Relaxed surfaces of Ce2AlGe6 (C2/m)

Miller indices refer to the conventional cell with roughly a = 8.4 Å, b = 8.6 Å, c = 10.7 Å, beta = 101.6°. A slab's termination, or an adsorbate's site, needn't be the most stable one. Unless it was free, the lattice is the bulk crystal's, which may come from another functional.

A (001) slab with NH3 added as an adsorbate (Al4Ce8Ge24H3N, net moment 0.4 μB), relaxed in RPBE with the first 28 atoms held:
40
Lattice="6.1119 0 0 -0.1322 6.1105 0 0 0 34.2298" pbc="T T F"
Ge 5.858 3.248 6.006
Ge 3.12 5.927 6.006
Ge 3.448 3.524 6.982
Ge 5.522 5.643 6.992
Al 1.505 1.538 7.275
Ce 4.58 1.539 8.93
Ce 1.44 4.612 8.93
Ge 4.462 4.56 9.553
Ge 1.577 1.611 9.91
Ge 0.013 0.013 11.222
Ge 3.057 3.124 11.49
Ce 3.112 0.054 12.309
Ce -0.014 3.112 12.309
Al 0.066 0.067 13.746
Ge 1.785 1.824 14.639
Ge 4.384 1.808 14.639
Ge 1.713 4.422 14.639
Ge 4.317 4.412 14.639
Ge 1.321 1.349 17.092
Ge 4.833 1.365 17.093
Ge 1.26 4.861 17.093
Ge 4.768 4.872 17.094
Al 3.039 3.105 17.985
Ce 3.118 0.061 19.423
Ce -0.007 3.119 19.423
Ge 0.047 0.048 20.241
Ge 3.092 3.16 20.509
Ge 1.527 1.561 21.821
Ge 4.671 4.776 22.157
Ce 4.624 1.703 22.848
Ce 1.6 4.661 22.848
Al 1.595 1.631 24.388
Ge 5.691 5.815 24.71
Ge 3.544 3.624 25.07
Ge 3.428 0.049 25.615
Ge -0.027 3.428 25.617
N 3.043 3.111 27.207
H 3.235 2.117 27.384
H 2.05 3.304 27.39
H 3.631 3.695 27.805
